Relaxed structures from a DFT study of these cases:
- a 2-atom Pt cluster on a free monolayer of MoS2, with one top S in 16 missing
- a single Pt adatom on a free monolayer of MoS2, with one top S in 16 missing
- a 3-atom Pt cluster on a free monolayer of MoS2, with one top S in 16 missing
- a 4-atom Pt cluster on a free monolayer of MoS2, with one top S in 16 missing
- a 5-atom Pt cluster on a free monolayer of MoS2, with one top S in 16 missing
- a 6-atom Pt cluster on a free monolayer of MoS2, with one top S in 16 missing

They can include metastable forms and reference structures, such as a clean host or a free molecule. Learned potentials proposed many of the starting structures, and made any amorphous part.

A slab (Mo16PtS31), relaxed in r2SCAN+rVV10 with the first atom held:
48
Lattice="12.6927 0 0 -6.3464 10.9922 0 0 0 21.7" pbc="T T F"
S 1.587 0.916 2.052
S 4.752 0.916 2.08
S 7.921 0.916 2.079
S 11.085 0.916 2.052
S -0.011 3.662 2.072
S 3.165 3.662 2.074
S 6.336 3.661 2.08
S 9.507 3.662 2.075
S -1.598 6.412 2.072
S 1.577 6.412 2.072
S 4.755 6.402 2.052
S 7.917 6.402 2.052
S -3.178 9.169 2.052
S -0.01 9.162 2.074
S 3.157 9.169 2.051
S 6.336 9.16 2.093
Mo -0.011 1.817 3.618
Mo 3.162 1.832 3.63
Mo 6.336 1.831 3.636
Mo 9.511 1.832 3.631
Mo -1.599 4.578 3.628
Mo 1.579 4.578 3.627
Mo 4.748 4.58 3.63
Mo 7.924 4.58 3.631
Mo -3.195 7.334 3.618
Mo -0.01 7.33 3.627
Mo 3.175 7.335 3.617
Mo 6.336 7.305 3.601
Mo -4.751 10.087 3.601
Mo -1.597 10.074 3.631
Mo 1.576 10.074 3.63
Mo 4.73 10.087 3.601
S 1.559 0.887 5.172
S 4.747 0.915 5.189
S 7.924 0.914 5.189
S 11.112 0.889 5.172
S -0.01 3.655 5.176
S 3.161 3.664 5.187
S 6.336 3.666 5.189
S 9.511 3.664 5.187
S -1.604 6.416 5.176
S 1.583 6.415 5.176
S 4.765 6.44 5.172
S 7.908 6.439 5.172
S -3.215 9.159 5.172
S -0.01 9.158 5.187
S 3.194 9.159 5.172
Pt 6.336 9.16 5.435

A slab (Mo16PtS31), relaxed in r2SCAN+rVV10 with the first atom held:
48
Lattice="12.6927 0 0 -6.3464 10.9922 0 0 0 21.7" pbc="T T F"
S 1.587 0.916 2.052
S 6.352 3.656 2.033
S 9.515 3.656 2.033
S -1.58 6.423 2.033
S 4.754 6.423 2.033
S -3.162 9.162 2.032
S 6.335 9.162 2.032
S 4.762 0.916 2.055
S 7.933 0.915 2.061
S 11.104 0.916 2.055
S -0.001 3.666 2.053
S 3.174 3.666 2.053
S 1.587 6.416 2.056
S 7.933 6.413 2.075
S 0.002 9.163 2.061
S 3.172 9.163 2.061
Mo -0.002 1.832 3.607
Mo 3.176 1.832 3.608
Mo 6.345 1.834 3.611
Mo 9.521 1.834 3.612
Mo -1.598 4.588 3.599
Mo 1.587 4.584 3.608
Mo 4.772 4.588 3.598
Mo 7.933 4.559 3.582
Mo -3.153 7.341 3.582
Mo 0 7.328 3.612
Mo 3.174 7.328 3.612
Mo 6.327 7.341 3.582
Mo -4.76 10.064 3.598
Mo -1.588 10.078 3.611
Mo 1.587 10.078 3.617
Mo 4.762 10.078 3.612
S 1.587 0.909 5.156
S 4.758 0.918 5.167
S 7.933 0.92 5.17
S 11.108 0.919 5.167
S -0.007 3.669 5.157
S 3.181 3.669 5.157
S 6.361 3.693 5.153
S 9.505 3.693 5.153
S -1.618 6.412 5.153
S 1.587 6.411 5.168
S 4.792 6.412 5.153
S -3.19 9.135 5.153
S 6.364 9.135 5.153
S -0.002 9.161 5.17
S 3.176 9.161 5.17
Pt 7.933 6.414 5.416

A slab (Mo16PtS31), relaxed in PBEsol with the first atom held:
48
Lattice="12.6927 0 0 -6.3464 10.9922 0 0 0 21.7" pbc="T T F"
S 1.587 0.916 2.052
S 4.748 0.915 2.083
S 7.919 0.915 2.083
S 11.08 0.917 2.051
S -0.012 3.66 2.073
S 3.164 3.661 2.077
S 6.333 3.662 2.083
S 9.503 3.661 2.076
S -1.601 6.412 2.072
S 1.576 6.412 2.073
S 4.751 6.398 2.051
S 7.915 6.398 2.051
S -3.178 9.169 2.051
S -0.013 9.163 2.076
S 3.151 9.169 2.051
S 6.334 9.159 2.085
Mo -0.013 1.815 3.61
Mo 3.157 1.832 3.626
Mo 6.333 1.831 3.631
Mo 9.51 1.832 3.626
Mo -1.602 4.577 3.619
Mo 1.576 4.577 3.62
Mo 4.744 4.581 3.626
Mo 7.923 4.581 3.626
Mo -3.199 7.334 3.609
Mo -0.013 7.33 3.619
Mo 3.174 7.335 3.61
Mo 6.333 7.304 3.59
Mo -4.753 10.086 3.59
Mo -1.6 10.072 3.626
Mo 1.574 10.072 3.626
Mo 4.727 10.086 3.589
S 1.556 0.883 5.157
S 4.745 0.914 5.174
S 7.922 0.914 5.174
S 11.11 0.883 5.156
S -0.013 3.654 5.16
S 3.158 3.664 5.173
S 6.334 3.665 5.174
S 9.509 3.664 5.172
S -1.607 6.415 5.159
S 1.581 6.415 5.16
S 4.765 6.442 5.156
S 7.902 6.442 5.156
S -3.221 9.159 5.156
S -0.013 9.156 5.172
S 3.196 9.16 5.156
Pt 6.333 9.159 5.419

A slab (Mo16PtS31), relaxed in rev-vdW-DF2 with the first atom held:
48
Lattice="12.6927 0 0 -6.3464 10.9922 0 0 0 21.7" pbc="T T F"
S 1.587 0.916 2.052
S 4.75 0.92 2.076
S 7.921 0.919 2.075
S 11.086 0.915 2.052
S -0.01 3.664 2.071
S 3.165 3.665 2.072
S 6.336 3.665 2.076
S 9.507 3.665 2.071
S -1.598 6.415 2.07
S 1.578 6.415 2.071
S 4.758 6.407 2.052
S 7.914 6.407 2.052
S -3.182 9.174 2.051
S -0.011 9.165 2.071
S 3.161 9.173 2.052
S 6.336 9.162 2.093
Mo -0.011 1.82 3.628
Mo 3.161 1.836 3.639
Mo 6.336 1.834 3.643
Mo 9.511 1.835 3.638
Mo -1.599 4.581 3.636
Mo 1.579 4.581 3.637
Mo 4.748 4.583 3.639
Mo 7.924 4.583 3.638
Mo -3.196 7.338 3.627
Mo -0.01 7.333 3.636
Mo 3.175 7.338 3.628
Mo 6.336 7.31 3.618
Mo -4.753 10.089 3.617
Mo -1.597 10.077 3.638
Mo 1.576 10.077 3.638
Mo 4.731 10.089 3.617
S 1.561 0.895 5.195
S 4.748 0.917 5.208
S 7.924 0.917 5.207
S 11.11 0.895 5.194
S -0.011 3.659 5.197
S 3.162 3.667 5.207
S 6.336 3.668 5.208
S 9.51 3.667 5.206
S -1.604 6.418 5.196
S 1.582 6.418 5.197
S 4.762 6.439 5.195
S 7.911 6.439 5.194
S -3.211 9.161 5.194
S -0.011 9.161 5.206
S 3.19 9.161 5.194
Pt 6.336 9.163 5.476

A slab (Mo16Pt2S31), relaxed in r2SCAN+rVV10 with the first atom held:
49
Lattice="12.6927 0 0 -6.3464 10.9922 0 0 0 21.7" pbc="T T F"
S 1.587 0.916 2.052
S 4.747 0.924 2.032
S 7.915 0.93 2.007
S 11.09 0.929 1.981
S -0.007 3.671 2.003
S 3.17 3.671 2.011
S 6.336 3.669 2.008
S 9.509 3.675 1.996
S -1.599 6.425 2.001
S 1.576 6.421 1.996
S 4.757 6.416 1.971
S 7.923 6.416 1.983
S -0.012 9.177 2.009
S 3.16 9.182 1.968
S -3.188 9.186 2.052
S 6.374 9.194 2.054
Mo 3.176 7.347 3.538
Mo 6.327 7.316 3.527
Mo 4.724 10.089 3.527
Mo -0.029 1.847 3.57
Mo 6.338 1.845 3.575
Mo 9.509 1.845 3.555
Mo 3.17 1.861 3.596
Mo -1.596 4.589 3.554
Mo 1.581 4.595 3.559
Mo 4.753 4.601 3.56
Mo 7.926 4.587 3.558
Mo -3.185 7.318 3.57
Mo -0.004 7.339 3.558
Mo -4.741 10.103 3.61
Mo -1.575 10.083 3.595
Mo 1.587 10.083 3.557
S 4.762 0.934 5.139
S 7.932 0.925 5.118
S 11.095 0.895 5.102
S -0.018 3.691 5.114
S 3.177 3.711 5.127
S 6.339 3.684 5.121
S 9.51 3.674 5.113
S -1.585 6.406 5.115
S 1.59 6.431 5.103
S 7.896 6.439 5.101
S 4.767 6.469 5.099
S 0.028 9.162 5.127
S 3.205 9.164 5.1
S 1.556 1.043 5.183
S -3.086 9.092 5.183
Pt 6.323 9.163 5.374
Pt -4.3 10.351 6.579

A slab (Mo16Pt2S31), relaxed in r2SCAN+rVV10 with the first atom held:
49
Lattice="12.6927 0 0 -6.3464 10.9922 0 0 0 21.7" pbc="T T F"
S 1.587 0.916 2.052
S 11.083 0.939 2.035
S 4.754 0.91 2.094
S 7.915 0.913 2.093
S -0.012 3.675 2.067
S 3.163 3.659 2.071
S 6.343 3.657 2.084
S 9.503 3.677 2.078
S -1.593 6.423 2.086
S 1.568 6.412 2.074
S 4.77 6.402 2.053
S 7.92 6.414 2.07
S -3.165 9.163 2.067
S -0.006 9.17 2.103
S 3.146 9.173 2.076
S 6.352 9.16 2.085
Mo -0.012 1.832 3.607
Mo 3.159 1.831 3.631
Mo 6.337 1.834 3.649
Mo 9.508 1.844 3.629
Mo -1.596 4.585 3.632
Mo 1.576 4.58 3.626
Mo 4.75 4.571 3.625
Mo 7.922 4.589 3.64
Mo -3.189 7.336 3.635
Mo -0.006 7.332 3.647
Mo 3.181 7.305 3.615
Mo 6.34 7.324 3.618
Mo -4.747 10.076 3.604
Mo 4.756 10.106 3.577
Mo -1.6 10.072 3.654
Mo 1.566 10.091 3.671
S 3.234 9.138 5.133
S 1.55 0.883 5.168
S 4.739 0.921 5.202
S 7.928 0.936 5.206
S 11.115 0.913 5.152
S -0.008 3.657 5.176
S 3.159 3.661 5.185
S 6.333 3.672 5.194
S 9.512 3.672 5.191
S -1.6 6.413 5.192
S 1.59 6.405 5.184
S 4.764 6.41 5.166
S 7.906 6.449 5.188
S -3.232 9.158 5.192
S -0.02 9.157 5.215
Pt 6.257 9.193 5.471
Pt 4.15 9.104 7.045

A slab (Mo16Pt2S31), relaxed in r2SCAN+rVV10 with the first atom held:
49
Lattice="12.6927 0 0 -6.3464 10.9922 0 0 0 21.7" pbc="T T F"
S 1.587 0.916 2.052
S 4.756 0.904 2.084
S 7.924 0.909 2.086
S 11.091 0.91 2.062
S 6.345 3.647 2.086
S 0 3.657 2.078
S 3.174 3.651 2.08
S 9.516 3.653 2.083
S -1.585 6.402 2.079
S 1.587 6.403 2.081
S 4.77 6.385 2.082
S 7.928 6.389 2.063
S -3.164 9.147 2.052
S -0.003 9.153 2.08
S 3.162 9.169 2.081
S 6.347 9.152 2.107
Mo -0.004 1.815 3.624
Mo 3.163 1.819 3.633
Mo 6.341 1.82 3.643
Mo 9.517 1.824 3.639
Mo 4.76 4.545 3.645
Mo -1.588 4.57 3.635
Mo 1.587 4.571 3.637
Mo 7.932 4.568 3.64
Mo -3.181 7.32 3.625
Mo 0.001 7.319 3.637
Mo 3.173 7.318 3.625
Mo 6.358 7.3 3.624
Mo -4.733 10.082 3.597
Mo -1.594 10.059 3.633
Mo 1.564 10.08 3.644
Mo 4.748 10.087 3.622
S 1.562 0.868 5.176
S 4.747 0.9 5.192
S 7.926 0.915 5.198
S 11.123 0.895 5.183
S -0.001 3.648 5.185
S 3.163 3.64 5.195
S 6.35 3.644 5.199
S 9.521 3.656 5.194
S -1.593 6.405 5.185
S 1.586 6.403 5.192
S 4.782 6.414 5.196
S 7.931 6.425 5.184
S -3.217 9.148 5.177
S -0.018 9.149 5.195
S 3.193 9.165 5.194
Pt 6.329 9.142 5.453
Pt 4.355 8.006 6.762

A slab (Mo16Pt2S31, net moment 2 μB), relaxed in r2SCAN+rVV10 with the first atom held:
49
Lattice="12.6927 0 0 -6.3464 10.9922 0 0 0 21.7" pbc="T T F"
S 1.587 0.916 2.052
S 11.071 0.918 2.044
S -3.205 9.196 2.048
S 3.157 9.194 2.042
S 6.324 9.16 2.005
S 4.737 0.935 2.102
S 7.898 0.941 2.092
S -0.01 3.684 2.072
S 3.188 3.688 2.145
S 6.298 3.692 2.149
S 9.484 3.678 2.081
S -1.608 6.432 2.067
S 1.574 6.43 2.078
S 4.761 6.389 2.103
S 7.893 6.421 2.052
S -0.028 9.186 2.079
Mo -0.02 1.821 3.603
Mo 9.502 1.838 3.635
Mo -1.611 4.596 3.622
Mo 1.563 4.607 3.645
Mo 7.917 4.614 3.65
Mo -3.215 7.361 3.604
Mo -0.023 7.352 3.627
Mo 3.172 7.374 3.613
Mo 6.338 7.388 3.585
Mo -4.835 10.066 3.566
Mo -1.622 10.089 3.64
Mo 1.571 10.095 3.63
Mo 4.784 10.071 3.56
Mo 3.15 1.821 3.659
Mo 6.316 1.832 3.667
Mo 4.746 4.61 3.725
S 1.505 0.848 5.167
S 4.728 0.907 5.221
S 7.929 0.914 5.202
S 11.131 0.864 5.153
S -0.036 3.66 5.17
S 9.519 3.678 5.191
S -1.623 6.44 5.167
S 1.578 6.455 5.18
S 7.893 6.499 5.171
S 4.789 6.634 5.236
S -3.28 9.172 5.159
S -0.022 9.172 5.189
S 3.223 9.198 5.156
S 3.067 3.639 5.264
S 6.413 3.64 5.271
Pt 4.742 4.701 6.58
Pt 4.75 4.879 8.931

A slab (Mo16Pt2S31), relaxed in PBEsol with the first atom held:
49
Lattice="12.6927 0 0 -6.3464 10.9922 0 0 0 21.7" pbc="T T F"
S 1.587 0.916 2.052
S 11.079 0.939 2.035
S 4.752 0.91 2.094
S 7.912 0.912 2.095
S -0.014 3.673 2.066
S 3.161 3.659 2.071
S 6.342 3.657 2.085
S 9.502 3.675 2.079
S -1.594 6.422 2.085
S 1.565 6.411 2.074
S 4.771 6.401 2.053
S 7.917 6.411 2.068
S -3.164 9.163 2.064
S -0.007 9.17 2.103
S 3.142 9.175 2.077
S 6.351 9.158 2.083
Mo -0.014 1.83 3.599
Mo 3.156 1.832 3.624
Mo 6.333 1.834 3.642
Mo 9.508 1.843 3.623
Mo -1.598 4.584 3.623
Mo 1.574 4.577 3.618
Mo 4.748 4.572 3.619
Mo 7.921 4.589 3.633
Mo -3.191 7.336 3.625
Mo -0.007 7.331 3.639
Mo 3.18 7.305 3.606
Mo 6.34 7.322 3.61
Mo -4.746 10.076 3.594
Mo -1.602 10.071 3.646
Mo 4.754 10.106 3.569
Mo 1.563 10.09 3.667
S 11.115 0.908 5.14
S 3.23 9.135 5.115
S 1.547 0.881 5.151
S 4.736 0.921 5.185
S 7.924 0.94 5.19
S -0.011 3.654 5.159
S 3.157 3.662 5.17
S 6.331 3.673 5.178
S 9.511 3.672 5.176
S -1.603 6.412 5.174
S 1.587 6.403 5.166
S 4.762 6.416 5.153
S 7.906 6.449 5.172
S -3.235 9.156 5.175
S -0.026 9.155 5.199
Pt 6.258 9.192 5.456
Pt 4.174 9.099 7.012

A slab (Mo16Pt2S31), relaxed in rev-vdW-DF2 with the first atom held:
49
Lattice="12.6927 0 0 -6.3464 10.9922 0 0 0 21.7" pbc="T T F"
S 1.587 0.916 2.052
S 11.085 0.938 2.038
S 4.755 0.91 2.092
S 7.917 0.915 2.091
S -0.011 3.674 2.067
S 3.164 3.661 2.069
S 6.343 3.659 2.082
S 9.505 3.675 2.077
S -1.592 6.423 2.085
S 1.57 6.413 2.075
S 4.77 6.404 2.053
S 7.922 6.414 2.068
S -3.164 9.164 2.066
S -0.006 9.17 2.101
S 3.149 9.173 2.077
S 6.355 9.161 2.082
Mo -0.011 1.832 3.62
Mo 3.16 1.833 3.64
Mo 9.509 1.843 3.641
Mo -1.595 4.585 3.642
Mo 1.577 4.579 3.637
Mo 4.751 4.572 3.637
Mo 7.923 4.589 3.649
Mo -3.189 7.337 3.646
Mo 3.183 7.307 3.628
Mo 6.342 7.325 3.627
Mo -4.746 10.076 3.616
Mo 4.761 10.104 3.592
Mo 6.336 1.835 3.659
Mo -0.004 7.333 3.658
Mo -1.599 10.073 3.664
Mo 1.566 10.092 3.68
S 1.553 0.883 5.189
S 4.739 0.922 5.222
S 7.926 0.938 5.227
S 11.116 0.911 5.176
S -0.008 3.657 5.199
S 3.159 3.661 5.207
S 6.335 3.673 5.215
S 9.512 3.673 5.213
S -1.6 6.413 5.213
S 1.589 6.404 5.206
S 4.767 6.413 5.189
S 7.907 6.449 5.209
S 3.229 9.14 5.154
S -3.231 9.158 5.214
S -0.021 9.159 5.237
Pt 6.263 9.189 5.509
Pt 4.138 9.112 7.092

A slab (Mo16Pt2S31, net moment 2 μB), relaxed in PBEsol with the first atom held:
49
Lattice="12.6927 0 0 -6.3464 10.9922 0 0 0 21.7" pbc="T T F"
S 1.587 0.916 2.052
S 11.066 0.917 2.044
S -3.21 9.199 2.046
S 3.155 9.198 2.041
S 6.321 9.159 2.023
S 4.733 0.935 2.095
S 7.895 0.941 2.088
S -0.013 3.684 2.069
S 3.186 3.689 2.139
S 6.294 3.694 2.144
S 9.481 3.679 2.077
S -1.613 6.433 2.062
S 1.571 6.432 2.073
S 4.76 6.385 2.102
S 7.888 6.422 2.051
S -0.03 9.188 2.073
Mo -0.022 1.821 3.592
Mo 3.15 1.824 3.648
Mo 9.499 1.841 3.624
Mo -1.614 4.597 3.609
Mo 1.56 4.611 3.632
Mo 7.915 4.617 3.638
Mo -3.218 7.363 3.592
Mo -0.027 7.353 3.612
Mo 3.169 7.375 3.602
Mo 6.334 7.376 3.584
Mo -4.83 10.073 3.564
Mo -1.624 10.088 3.627
Mo 1.567 10.094 3.619
Mo 4.773 10.075 3.559
Mo 6.31 1.834 3.654
Mo 4.741 4.608 3.712
S 11.124 0.872 5.137
S -0.038 3.661 5.149
S -1.626 6.441 5.146
S -3.275 9.173 5.141
S 3.212 9.197 5.141
S 1.506 0.857 5.151
S 4.726 0.905 5.2
S 7.924 0.916 5.181
S 3.066 3.642 5.244
S 9.516 3.68 5.171
S 1.573 6.458 5.158
S 7.897 6.494 5.154
S 4.78 6.626 5.223
S -0.026 9.172 5.168
S 6.41 3.64 5.253
Pt 4.74 4.688 6.546
Pt 4.75 4.846 8.89

A slab (Mo16Pt2S31, net moment 2 μB), relaxed in rev-vdW-DF2 with the first atom held:
49
Lattice="12.6927 0 0 -6.3464 10.9922 0 0 0 21.7" pbc="T T F"
S 1.587 0.916 2.052
S 11.07 0.917 2.044
S 7.892 6.419 2.049
S -3.206 9.195 2.046
S 3.155 9.193 2.041
S 6.323 9.158 2.003
S 4.735 0.933 2.097
S 7.896 0.94 2.09
S -0.011 3.682 2.071
S 3.189 3.688 2.146
S 6.294 3.692 2.15
S 9.483 3.676 2.079
S -1.609 6.43 2.064
S 1.572 6.429 2.075
S 4.76 6.384 2.106
S -0.029 9.185 2.076
Mo -0.02 1.82 3.613
Mo 9.501 1.838 3.645
Mo -1.612 4.595 3.632
Mo -3.216 7.359 3.612
Mo -0.024 7.351 3.636
Mo 3.169 7.373 3.622
Mo 6.339 7.385 3.596
Mo -4.836 10.065 3.577
Mo -1.623 10.087 3.649
Mo 1.569 10.092 3.639
Mo 4.782 10.069 3.572
Mo 3.15 1.82 3.669
Mo 6.313 1.831 3.676
Mo 1.561 4.608 3.654
Mo 4.744 4.608 3.742
Mo 7.918 4.615 3.659
S 1.505 0.847 5.189
S 4.727 0.904 5.242
S 7.927 0.912 5.222
S 11.128 0.863 5.175
S -0.037 3.659 5.191
S 9.518 3.678 5.213
S -1.624 6.439 5.187
S 1.577 6.455 5.201
S 7.894 6.497 5.192
S -3.28 9.17 5.179
S -0.024 9.17 5.21
S 3.219 9.197 5.179
S 3.061 3.635 5.285
S 6.418 3.636 5.292
S 4.788 6.639 5.258
Pt 4.741 4.698 6.626
Pt 4.748 4.866 8.985

A slab (Mo16Pt3S31, net moment 2 μB), relaxed in r2SCAN+rVV10 with the first atom held:
50
Lattice="12.6927 0 0 -6.3464 10.9922 0 0 0 21.7" pbc="T T F"
S 1.587 0.916 2.052
S 4.757 0.931 2.037
S 7.932 0.932 2.037
S -0.001 3.671 2.034
S 3.18 3.675 2.035
S 6.345 3.681 2.037
S 9.512 3.676 2.037
S -1.593 6.431 2.035
S 1.592 6.432 2.034
S -0.001 9.183 2.038
S 11.101 0.917 2.052
S 4.773 6.432 2.051
S 7.918 6.432 2.052
S -3.185 9.185 2.052
S 3.183 9.187 2.052
S 6.345 9.176 2.14
Mo 0 1.845 3.605
Mo 6.345 1.848 3.595
Mo 3.184 1.852 3.602
Mo 9.505 1.851 3.603
Mo -1.589 4.594 3.588
Mo 1.588 4.594 3.585
Mo 4.761 4.583 3.603
Mo 7.929 4.583 3.603
Mo -3.175 7.344 3.605
Mo 0 7.346 3.589
Mo 3.175 7.345 3.603
Mo 6.347 7.322 3.617
Mo -4.741 10.101 3.617
Mo -1.578 10.101 3.602
Mo 1.576 10.102 3.602
Mo 4.742 10.102 3.618
S 0 3.693 5.14
S -1.576 6.42 5.142
S 1.576 6.421 5.14
S 4.768 0.938 5.158
S 7.921 0.938 5.16
S 1.582 0.975 5.181
S 11.108 0.976 5.181
S 3.168 3.681 5.153
S 6.345 3.668 5.159
S 9.521 3.682 5.154
S 4.719 6.41 5.181
S 7.974 6.408 5.184
S -3.136 9.149 5.184
S -0.002 9.173 5.154
S 3.135 9.15 5.18
Pt 6.346 7.715 6.27
Pt -5.082 9.905 6.27
Pt 5.081 9.905 6.271

A slab (Mo16Pt3S31), relaxed in r2SCAN+rVV10 with the first atom held:
50
Lattice="12.6927 0 0 -6.3464 10.9922 0 0 0 21.7" pbc="T T F"
S 1.587 0.916 2.052
S 4.76 0.933 2.041
S 7.928 0.933 2.041
S -0.002 3.673 2.031
S 3.178 3.675 2.036
S 6.344 3.677 2.041
S 9.51 3.675 2.036
S -1.595 6.431 2.031
S 1.591 6.431 2.031
S -0.002 9.185 2.036
S 11.101 0.915 2.052
S 4.773 6.434 2.052
S 7.916 6.433 2.052
S -3.187 9.186 2.052
S 3.184 9.186 2.052
S 6.345 9.176 2.141
Mo -0.002 1.848 3.602
Mo 6.345 1.848 3.604
Mo 3.183 1.852 3.602
Mo 9.505 1.851 3.602
Mo -1.59 4.595 3.584
Mo 1.587 4.595 3.584
Mo 4.76 4.583 3.602
Mo 7.929 4.583 3.603
Mo -3.175 7.344 3.603
Mo -0.002 7.346 3.584
Mo 3.171 7.343 3.602
Mo 6.345 7.322 3.618
Mo -4.742 10.103 3.618
Mo -1.579 10.1 3.603
Mo 1.575 10.101 3.602
Mo 4.739 10.103 3.619
S -0.002 3.695 5.14
S -1.575 6.42 5.14
S 1.571 6.42 5.14
S 4.762 0.935 5.161
S 7.927 0.934 5.161
S 1.578 0.977 5.18
S 11.111 0.977 5.18
S 3.166 3.683 5.152
S 6.344 3.675 5.161
S 9.523 3.683 5.153
S 4.715 6.411 5.18
S 7.974 6.41 5.181
S -3.138 9.147 5.181
S 3.135 9.148 5.18
S -0.002 9.17 5.153
Pt 6.344 7.716 6.27
Pt -5.084 9.906 6.27
Pt 5.08 9.906 6.271

A slab (Mo16Pt3S31), relaxed in r2SCAN+rVV10 with the first atom held:
50
Lattice="12.6927 0 0 -6.3464 10.9922 0 0 0 21.7" pbc="T T F"
S 1.587 0.916 2.052
S -0.003 3.676 2.049
S -1.595 6.435 2.049
S 1.59 6.436 2.049
S 6.344 9.18 2.033
S 4.763 0.939 2.053
S 7.925 0.939 2.053
S 11.101 0.916 2.052
S 3.177 3.68 2.052
S 6.344 3.677 2.053
S 9.51 3.68 2.052
S 4.775 6.439 2.052
S 7.913 6.439 2.051
S -3.191 9.192 2.051
S -0.002 9.188 2.052
S 3.186 9.192 2.052
Mo -0.003 1.838 3.61
Mo 3.191 1.848 3.611
Mo 9.498 1.848 3.611
Mo 6.344 1.851 3.621
Mo -1.593 4.598 3.602
Mo 1.588 4.598 3.602
Mo 4.771 4.584 3.611
Mo 7.917 4.585 3.611
Mo -3.188 7.355 3.61
Mo -0.003 7.352 3.602
Mo 3.182 7.355 3.61
Mo 6.344 7.389 3.579
Mo -4.798 10.075 3.579
Mo -1.583 10.115 3.611
Mo 1.578 10.115 3.612
Mo 4.793 10.075 3.58
S 1.573 0.942 5.176
S 4.76 0.937 5.177
S 7.927 0.937 5.177
S 11.115 0.943 5.177
S -0.003 3.686 5.152
S 3.172 3.683 5.161
S 6.344 3.681 5.177
S 9.515 3.683 5.161
S -1.587 6.43 5.152
S 1.582 6.43 5.152
S 4.746 6.438 5.176
S 7.942 6.438 5.177
S -3.175 9.166 5.177
S -0.003 9.181 5.161
S 3.17 9.166 5.177
Pt 6.344 7.742 6.291
Pt -5.104 9.899 6.291
Pt 5.099 9.899 6.292

A slab (Mo16Pt3S31), relaxed in r2SCAN+rVV10 with the first atom held:
50
Lattice="12.6927 0 0 -6.3464 10.9922 0 0 0 21.7" pbc="T T F"
S 1.587 0.916 2.052
S 11.085 0.935 2.035
S 1.546 6.402 2.048
S 3.109 9.151 2.001
S 6.333 9.168 2.046
S 4.757 0.931 2.072
S 7.924 0.933 2.083
S 9.489 3.65 2.111
S -0.028 3.669 2.072
S 3.167 3.678 2.07
S 6.342 3.673 2.096
S -1.621 6.402 2.072
S 4.766 6.425 2.059
S 7.884 6.414 2.116
S -3.214 9.181 2.062
S -0.042 9.16 2.054
Mo 4.722 10.064 3.515
Mo 0.003 1.819 3.609
Mo 3.166 1.843 3.619
Mo 6.334 1.839 3.645
Mo -1.61 4.576 3.643
Mo 1.567 4.583 3.618
Mo 4.748 4.596 3.633
Mo -0.03 7.327 3.615
Mo 3.144 7.326 3.585
Mo -3.192 7.353 3.623
Mo 6.287 7.391 3.631
Mo -4.809 10.098 3.614
Mo -1.614 10.086 3.616
Mo 1.552 10.072 3.601
Mo 9.524 1.806 3.652
Mo 7.909 4.567 3.675
S 3.171 9.148 5.113
S 11.198 0.798 5.184
S 1.576 0.908 5.17
S 4.738 0.916 5.184
S 7.922 0.893 5.187
S 9.519 3.639 5.213
S -0.008 3.653 5.176
S 3.154 3.675 5.179
S 6.313 3.667 5.213
S -1.61 6.424 5.183
S 1.568 6.42 5.16
S 4.721 6.456 5.17
S 7.903 6.477 5.167
S -3.223 9.181 5.167
S -0.026 9.161 5.168
Pt 6.125 9.422 5.636
Pt 7.278 7.604 6.962
Pt 6.234 9.497 8.086

A slab (Mo16Pt3S31, net moment 2 μB), relaxed in r2SCAN+rVV10 with the first atom held:
50
Lattice="12.6927 0 0 -6.3464 10.9922 0 0 0 21.7" pbc="T T F"
S 1.587 0.916 2.052
S 4.759 0.895 2.099
S 7.923 0.895 2.107
S 11.091 0.886 2.079
S 6.344 3.641 2.098
S 9.508 3.642 2.098
S -0.01 3.654 2.081
S 3.171 3.652 2.084
S -1.59 6.395 2.092
S 1.579 6.398 2.089
S 4.774 6.398 2.088
S 7.912 6.391 2.086
S -3.163 9.138 2.061
S 6.343 9.137 2.086
S -0.005 9.15 2.107
S 3.17 9.159 2.116
Mo -0.009 1.812 3.625
Mo 3.164 1.818 3.635
Mo -1.593 4.561 3.645
Mo 1.58 4.563 3.64
Mo 4.757 4.56 3.644
Mo -3.19 7.31 3.637
Mo 3.177 7.296 3.642
Mo 6.354 7.329 3.645
Mo -4.759 10.06 3.578
Mo 4.794 10.063 3.639
Mo 6.339 1.815 3.66
Mo 9.515 1.81 3.654
Mo 7.925 4.564 3.654
Mo -0.005 7.313 3.653
Mo -1.604 10.053 3.654
Mo 1.562 10.069 3.675
S 1.556 0.866 5.164
S 4.738 0.898 5.205
S 7.925 0.91 5.222
S 11.129 0.884 5.19
S -0.005 3.639 5.191
S 3.163 3.644 5.197
S 9.517 3.648 5.207
S 6.337 3.651 5.211
S -1.601 6.395 5.197
S 1.584 6.388 5.201
S 4.775 6.405 5.194
S 7.915 6.424 5.201
S -3.25 9.132 5.186
S -0.027 9.138 5.219
S 3.204 9.134 5.173
Pt 6.489 9.211 5.609
Pt 4.356 8.835 7.059
Pt 6.433 9.433 8.128

A slab (Mo16Pt3S31, net moment 2 μB), relaxed in PBEsol with the first atom held:
50
Lattice="12.6927 0 0 -6.3464 10.9922 0 0 0 21.7" pbc="T T F"
S 1.587 0.916 2.052
S 4.758 0.932 2.044
S 7.924 0.931 2.044
S -0.005 3.672 2.035
S 3.175 3.673 2.04
S 6.341 3.673 2.044
S 9.508 3.673 2.04
S -1.597 6.428 2.035
S 1.586 6.428 2.035
S -0.005 9.182 2.04
S 11.096 0.916 2.051
S 4.769 6.427 2.051
S 7.914 6.427 2.051
S -3.187 9.185 2.052
S 3.177 9.185 2.051
S 6.341 9.173 2.14
Mo -0.005 1.845 3.595
Mo 3.18 1.849 3.598
Mo 6.342 1.845 3.6
Mo 9.503 1.849 3.597
Mo -1.594 4.592 3.581
Mo 1.584 4.592 3.581
Mo 4.757 4.581 3.597
Mo 7.926 4.581 3.597
Mo -3.178 7.341 3.595
Mo -0.005 7.344 3.58
Mo 3.168 7.341 3.594
Mo 6.341 7.312 3.607
Mo -4.739 10.104 3.607
Mo -1.582 10.098 3.597
Mo 1.572 10.097 3.597
Mo 4.729 10.104 3.607
S 4.759 0.931 5.148
S 7.924 0.932 5.148
S -0.005 3.69 5.127
S 3.164 3.68 5.14
S 6.342 3.672 5.148
S 9.518 3.679 5.14
S -1.58 6.419 5.126
S 1.571 6.419 5.126
S -0.005 9.168 5.14
S 1.574 0.974 5.167
S 11.108 0.974 5.166
S 4.712 6.409 5.166
S 7.971 6.409 5.166
S -3.143 9.145 5.166
S 3.133 9.144 5.166
Pt 6.341 7.713 6.238
Pt -5.087 9.903 6.238
Pt 5.077 9.903 6.238
